Relaxed surfaces of AgSr3BrF3H (Pmmn)

Miller indices refer to the conventional cell with roughly a = 4.1 Å, b = 4.1 Å, c = 21.6 Å. A slab's termination, or an adsorbate's site, needn't be the most stable one. Unless it was free, the lattice is the bulk crystal's, which may come from another functional.

A (001) slab (2 Ag, 2 Br, 6 F, 2 H and 6 Sr atoms), relaxed in r2SCAN:
18
Lattice="4.0926 0 0 0 4.1021 0 0 0 34.5769" pbc="T T F"
Br 1.023 1.026 7.631
Sr 3.069 3.077 8.985
H 3.069 1.026 10.403
F 1.023 3.077 10.414
Sr 1.023 1.026 11.847
F 3.069 1.026 13.288
F 1.023 3.077 13.288
Sr 3.069 3.077 14.694
Ag 3.069 1.026 17.287
Ag 1.023 3.077 17.29
Sr 1.023 1.026 19.883
F 3.069 1.026 21.289
F 1.023 3.077 21.289
Sr 3.069 3.077 22.73
F 3.069 1.026 24.163
H 1.023 3.077 24.174
Sr 1.023 1.026 25.592
Br 3.069 3.077 26.946
